Relaxed surfaces of Ni12Te20GaCl3 (C2/m)

Miller indices refer to the conventional cell with roughly a = 13.4 Å, b = 7.7 Å, c = 32.9 Å, beta = 93.8°. A slab's termination, or an adsorbate's site, needn't be the most stable one. Unless it was free, the lattice is the bulk crystal's, which may come from another functional.

A (001) slab (6 Cl, 2 Ga, 24 Ni and 40 Te atoms), relaxed in r2SCAN+rVV10:
72
Lattice="7.7251 0 0 3.8631 6.6898 0 0 0 44.2583" pbc="T T F"
Cl 0.219 0.126 7.096
Cl 3.88 0.126 7.102
Cl 2.05 3.296 7.102
Ga 2.048 1.182 7.509
Te 2.054 1.186 10.249
Te 5.917 1.201 10.154
Te 3.999 4.524 10.154
Te 7.836 4.523 10.156
Ni 9.78 5.646 11.423
Ni 4.028 2.325 11.482
Ni 7.807 2.325 11.483
Ni 5.917 5.598 11.483
Te 0.128 0.074 12.774
Te 3.981 0.074 12.775
Te 2.055 3.41 12.775
Te 5.917 3.416 12.767
Ni 9.781 5.647 14.111
Te 2.057 1.187 15.495
Te 5.919 1.218 15.49
Te 4.015 4.517 15.49
Te 7.824 4.517 15.491
Ni 3.988 2.302 16.805
Ni 7.851 2.302 16.806
Ni 5.92 5.648 16.806
Ni 9.782 5.647 16.788
Te 0.146 0.084 18.123
Te 3.967 0.085 18.123
Te 2.057 3.393 18.123
Te 5.919 3.417 18.105
Ni 9.782 5.647 19.459
Te 2.056 1.187 20.819
Te 5.919 1.212 20.816
Te 4.009 4.52 20.816
Te 7.829 4.52 20.816
Ni 3.988 2.302 22.129
Ni 7.85 2.302 22.129
Ni 5.919 5.647 22.129
Ni 9.782 5.647 22.129
Te 0.146 0.084 23.442
Te 3.966 0.084 23.442
Te 2.056 3.392 23.442
Te 5.919 3.417 23.439
Ni 9.781 5.647 24.799
Te 5.918 1.211 26.136
Te 4.008 4.52 26.136
Te 7.829 4.52 26.135
Te 2.056 1.187 26.153
Ni 3.988 2.302 27.453
Ni 7.849 2.302 27.452
Ni 5.919 5.646 27.452
Ni 9.781 5.647 27.47
Te 0.151 0.087 28.768
Te 3.96 0.087 28.768
Te 2.056 3.386 28.768
Te 5.919 3.417 28.763
Ni 9.782 5.647 30.147
Te 2.059 1.188 31.491
Te 5.92 1.194 31.483
Te 3.994 4.53 31.483
Te 7.847 4.53 31.484
Ni 3.948 2.279 32.776
Ni 7.894 2.279 32.775
Ni 9.783 5.648 32.835
Ni 5.921 5.696 32.775
Te 5.921 3.418 34.01
Te 0.14 0.081 34.102
Te 3.976 0.08 34.104
Te 2.058 3.403 34.104
Ga 5.928 3.422 36.75
Cl 5.926 1.308 37.156
Cl 4.096 4.478 37.156
Cl 7.757 4.478 37.162
